Relaxed structures from a DFT study of SiMe3(NMe2) adsorbed on bare AlN(10-10)

They can include metastable forms and reference structures, such as a clean host or a free molecule. Learned potentials proposed many of the starting structures, and made any amorphous part.

A slab (Al48C5H15N49Si), relaxed in r2SCAN+rVV10 with the first 48 atoms held:
118
Lattice="10.556 0 0 -4.6852 8.7729 0 0 0 30" pbc="T T F"
N 8.3 0.931 5.001
N 0.482 2.393 5
N 3.22 3.856 5
N 5.958 5.318 5
N -1.861 6.78 5
N 0.877 8.242 5
Al 1.306 0.851 5.201
Al 4.044 2.313 5.201
Al 6.782 3.775 5.202
Al -1.037 5.237 5.201
Al 1.701 6.699 5.201
Al 4.439 8.161 5.201
Al 6.656 0.716 5.763
N 3.024 0.928 5.84
Al -1.162 2.178 5.763
N 5.762 2.39 5.841
Al 1.576 3.64 5.763
N -2.057 3.853 5.841
Al 4.313 5.102 5.763
N 0.681 5.315 5.84
Al -3.505 6.564 5.763
N 3.419 6.777 5.84
Al -0.767 8.026 5.763
N -4.399 8.239 5.84
N 6.92 0.221 7.64
N -0.898 1.683 7.64
N 1.84 3.146 7.64
N 4.577 4.608 7.64
N -3.241 6.07 7.64
N -0.503 7.532 7.64
Al -0.009 0.019 7.68
Al 2.728 1.482 7.68
Al 5.466 2.944 7.681
Al -2.352 4.406 7.681
Al 0.386 5.868 7.68
Al 3.123 7.33 7.68
Al 5.277 0.003 8.512
N 1.644 0.218 8.535
Al 8.015 1.465 8.512
N 4.381 1.681 8.535
Al 0.197 2.927 8.512
N 7.119 3.143 8.536
Al 2.934 4.389 8.512
N -0.699 4.605 8.535
Al 5.673 5.851 8.512
N 2.038 6.067 8.535
Al -2.146 7.314 8.512
N 4.777 7.529 8.535
Al 1.371 0.73 10.343
N 8.288 0.945 10.317
Al 4.107 2.193 10.346
N 0.473 2.412 10.319
Al 6.839 3.667 10.343
N 3.217 3.875 10.32
Al -0.977 5.125 10.343
N 5.957 5.346 10.331
Al 1.759 6.589 10.343
N -1.871 6.795 10.325
Al 4.504 8.04 10.344
N 0.852 8.258 10.332
Al 6.633 0.748 11.166
N 3.014 0.949 11.214
Al 9.371 2.213 11.161
N 5.752 2.417 11.22
Al 1.56 3.679 11.162
N 8.483 3.878 11.212
Al 4.303 5.141 11.175
N 0.669 5.343 11.215
Al -3.504 6.604 11.219
N 3.401 6.8 11.218
Al -0.806 8.045 11.213
N -4.41 8.259 11.206
N 6.926 0.199 13.008
N 9.663 1.65 12.987
N 1.864 3.123 12.99
N 4.595 4.593 13.014
Al 2.739 1.436 13.074
Al 5.482 2.916 13.092
Al -2.334 4.382 13.077
Al 0.397 5.839 13.084
N -3.216 6.066 13.06
Al 3.142 7.3 13.09
N -0.519 7.505 13.062
Al -4.667 8.752 13.06
Al 5.204 0.127 13.625
Al 7.954 1.582 13.629
Al 0.148 3.016 13.609
Al 2.873 4.508 13.627
Al 5.616 5.972 13.68
N -0.675 4.554 13.825
N 1.634 0.226 13.856
N 4.384 1.673 13.862
N 7.135 3.127 13.87
N 2.045 6.048 13.874
Al -2.203 7.408 13.919
N 4.783 7.526 13.851
H 6.579 4.833 15.481
H 5.099 5.871 15.83
H -0.095 6.091 15.849
H 0.329 0.211 15.937
H 2.834 0.47 16.023
N -1.951 7.118 15.996
H -0.284 8.421 16.12
H -1.463 5.049 16.163
C 6.055 5.479 16.209
C -1.029 6.016 16.405
C -1.326 8.394 16.454
Si -3.516 6.911 16.925
C -4.443 8.516 16.919
H 5.78 4.779 17.003
H 5.055 8.331 17.123
H -0.815 6.09 17.476
H -1.308 8.451 17.548
H 0.63 0.423 17.682
C -3.102 6.449 18.691
H -2.695 5.442 18.785
H -2.415 7.146 19.175
H 6.517 6.479 19.257

A slab (Al48C5H15N49Si), relaxed in r2SCAN+rVV10 with the first 48 atoms held:
118
Lattice="10.556 0 0 -4.6852 8.7729 0 0 0 30" pbc="T T F"
N 8.3 0.931 5.001
N 0.482 2.393 5
N 3.22 3.856 5
N 5.958 5.318 5
N -1.861 6.78 5
N 0.877 8.242 5
Al 1.306 0.851 5.201
Al 4.044 2.313 5.201
Al 6.782 3.775 5.202
Al -1.037 5.237 5.201
Al 1.701 6.699 5.201
Al 4.439 8.161 5.201
Al 6.656 0.716 5.763
N 3.024 0.928 5.84
Al -1.162 2.178 5.763
N 5.762 2.39 5.841
Al 1.576 3.64 5.763
N -2.057 3.853 5.841
Al 4.313 5.102 5.763
N 0.681 5.315 5.84
Al -3.505 6.564 5.763
N 3.419 6.777 5.84
Al -0.767 8.026 5.763
N -4.399 8.239 5.84
N 6.92 0.221 7.64
N -0.898 1.683 7.64
N 1.84 3.146 7.64
N 4.577 4.608 7.64
N -3.241 6.07 7.64
N -0.503 7.532 7.64
Al -0.009 0.019 7.68
Al 2.728 1.482 7.68
Al 5.466 2.944 7.681
Al -2.352 4.406 7.681
Al 0.386 5.868 7.68
Al 3.123 7.33 7.68
Al 5.277 0.003 8.512
N 1.644 0.218 8.535
Al 8.015 1.465 8.512
N 4.381 1.681 8.535
Al 0.197 2.927 8.512
N 7.119 3.143 8.536
Al 2.934 4.389 8.512
N -0.699 4.605 8.535
Al 5.673 5.851 8.512
N 2.038 6.067 8.535
Al -2.146 7.314 8.512
N 4.777 7.529 8.535
Al 1.366 0.739 10.343
N 8.294 0.953 10.325
Al 4.105 2.197 10.345
N 0.468 2.41 10.325
Al 6.845 3.655 10.346
N 3.203 3.871 10.323
Al -0.972 5.118 10.346
N 5.946 5.334 10.321
Al 1.763 6.584 10.345
N -1.868 6.798 10.32
Al 4.498 8.049 10.343
N 0.872 8.264 10.324
Al 6.646 0.755 11.186
N 3.01 0.952 11.219
Al -1.18 2.213 11.203
N 5.746 2.413 11.218
Al 1.548 3.67 11.187
N -2.07 3.876 11.212
Al 4.29 5.134 11.168
N 0.671 5.34 11.217
Al -3.522 6.598 11.166
N 3.407 6.802 11.218
Al -0.782 8.063 11.171
N -4.412 8.263 11.213
N 6.94 0.205 13.024
N -0.888 1.667 13.04
N 1.842 3.12 13.022
N 4.583 4.582 13.006
N -3.228 6.048 13.001
N -0.487 7.513 13.009
Al 2.746 1.451 13.091
Al 5.488 2.912 13.09
Al -2.332 4.369 13.079
Al 0.399 5.832 13.089
Al 3.139 7.298 13.09
Al -4.678 8.762 13.072
Al 5.218 0.124 13.645
Al 2.866 4.505 13.643
Al 5.613 5.959 13.629
Al -2.204 7.424 13.638
Al 7.956 1.576 13.733
Al 0.141 3.037 13.745
N 1.653 0.192 13.86
N 4.39 1.665 13.866
N 7.124 3.14 13.855
N -0.699 4.6 13.852
N 2.047 6.051 13.864
N 4.794 7.505 13.86
H 8.763 0.257 15.4
H 0.774 1.645 15.371
H 7.918 1.871 15.845
H -0.102 3.263 15.803
C 0.442 2.363 16.147
C 8.383 0.93 16.193
H 5.682 7.672 16.278
H 1.349 2.721 16.639
H 7.604 0.374 16.719
H -3.253 7.725 16.986
C 6.228 7.692 17.224
Si -0.74 1.44 17.3
H 6.031 6.753 17.756
N 10.505 0.051 18.037
H 8.67 3.442 18.117
C -1.333 2.633 18.602
H 1.744 0.221 19.165
H -0.51 3.088 19.155
C 0.657 0.108 19.3
H 8.555 2.152 19.319
H 0.301 0.938 19.909
H -4.192 7.956 19.866

A slab (Al48C5H15N49Si), relaxed in r2SCAN+rVV10 with the first 48 atoms held:
118
Lattice="10.556 0 0 -4.6852 8.7729 0 0 0 30" pbc="T T F"
N 8.3 0.931 5.001
N 0.482 2.393 5
N 3.22 3.856 5
N 5.958 5.318 5
N -1.861 6.78 5
N 0.877 8.242 5
Al 1.306 0.851 5.201
Al 4.044 2.313 5.201
Al 6.782 3.775 5.202
Al -1.037 5.237 5.201
Al 1.701 6.699 5.201
Al 4.439 8.161 5.201
Al 6.656 0.716 5.763
N 3.024 0.928 5.84
Al -1.162 2.178 5.763
N 5.762 2.39 5.841
Al 1.576 3.64 5.763
N -2.057 3.853 5.841
Al 4.313 5.102 5.763
N 0.681 5.315 5.84
Al -3.505 6.564 5.763
N 3.419 6.777 5.84
Al -0.767 8.026 5.763
N -4.399 8.239 5.84
N 6.92 0.221 7.64
N -0.898 1.683 7.64
N 1.84 3.146 7.64
N 4.577 4.608 7.64
N -3.241 6.07 7.64
N -0.503 7.532 7.64
Al -0.009 0.019 7.68
Al 2.728 1.482 7.68
Al 5.466 2.944 7.681
Al -2.352 4.406 7.681
Al 0.386 5.868 7.68
Al 3.123 7.33 7.68
Al 5.277 0.003 8.512
N 1.644 0.218 8.535
Al 8.015 1.465 8.512
N 4.381 1.681 8.535
Al 0.197 2.927 8.512
N 7.119 3.143 8.536
Al 2.934 4.389 8.512
N -0.699 4.605 8.535
Al 5.673 5.851 8.512
N 2.038 6.067 8.535
Al -2.146 7.314 8.512
N 4.777 7.529 8.535
Al 1.364 0.741 10.336
N 8.299 0.951 10.324
Al 4.098 2.191 10.348
N 0.473 2.411 10.316
Al 6.838 3.663 10.341
N 3.204 3.868 10.325
Al -0.975 5.121 10.341
N 5.952 5.348 10.328
Al 1.762 6.59 10.341
N -1.869 6.795 10.312
Al 4.51 8.048 10.348
N 0.855 8.263 10.327
Al 6.638 0.749 11.165
N 2.992 0.936 11.238
Al -1.171 2.224 11.188
N 5.743 2.412 11.214
Al 1.542 3.673 11.189
N 8.478 3.878 11.2
Al 4.296 5.136 11.166
N 0.673 5.346 11.201
Al -3.493 6.598 11.206
N 3.412 6.804 11.215
Al -0.801 8.036 11.206
N -4.388 8.269 11.238
N 6.938 0.202 13.009
N -0.872 1.649 13.006
N 1.853 3.104 13.009
N 4.584 4.583 13.009
N -3.221 6.09 13.023
N -0.53 7.527 13.02
Al 2.773 1.46 13.06
Al 5.484 2.913 13.087
Al -2.329 4.394 13.065
Al 0.383 5.841 13.065
Al 3.14 7.298 13.088
Al 5.854 8.743 13.059
Al 5.216 0.101 13.635
Al 7.957 1.602 13.612
Al 2.853 4.514 13.613
Al 5.625 5.957 13.636
Al 0.152 3.009 13.801
N 7.128 3.142 13.844
N -0.684 4.575 13.784
N 2.035 6.058 13.845
N 4.396 1.653 13.86
N 4.792 7.502 13.862
Al -2.109 7.248 14.032
N 1.634 0.236 14.058
Si 1.363 0.746 15.71
N 0.466 2.387 15.672
H 9.1 1.504 15.931
H -0.65 6.386 15.93
C -1.729 6.568 15.866
H 2.228 3.547 15.974
H -2.183 5.574 15.953
H -1.414 3.283 16.054
H 0.697 4.446 16.099
H 3.56 1.829 16.214
H 5.144 8.247 16.223
C -0.885 2.359 16.297
C 1.198 3.503 16.33
C 2.912 1.095 16.69
C -4.447 8.408 16.702
H 3.5 0.183 16.787
H -2.012 7.129 16.753
H 6.567 7.426 16.815
H -0.807 2.251 17.383
H 1.236 3.357 17.413
H 0.092 0.045 17.705
H 2.652 1.426 17.699

The free adsorbate (C5H15NSi), relaxed in r2SCAN+rVV10:
22
C5H15NSi
Si -0.318 0.512 0.226
C 0.292 2.168 -0.39
H 0.117 2.282 -1.462
H -0.236 2.976 0.123
H 1.357 2.319 -0.206
C -2.171 0.398 0.019
H -2.646 1.274 0.468
H -2.594 -0.482 0.507
H -2.456 0.37 -1.035
C 0.101 0.363 2.049
H -0.25 -0.587 2.46
H -0.358 1.165 2.634
H 1.18 0.415 2.213
C 1.857 -0.76 -0.889
N 0.416 -0.736 -0.729
C -0.147 -2.07 -0.773
H 2.262 0.253 -0.885
H 2.128 -1.221 -1.846
H 2.364 -1.332 -0.096
H -1.233 -2.033 -0.699
H 0.229 -2.72 0.034
H 0.104 -2.556 -1.723
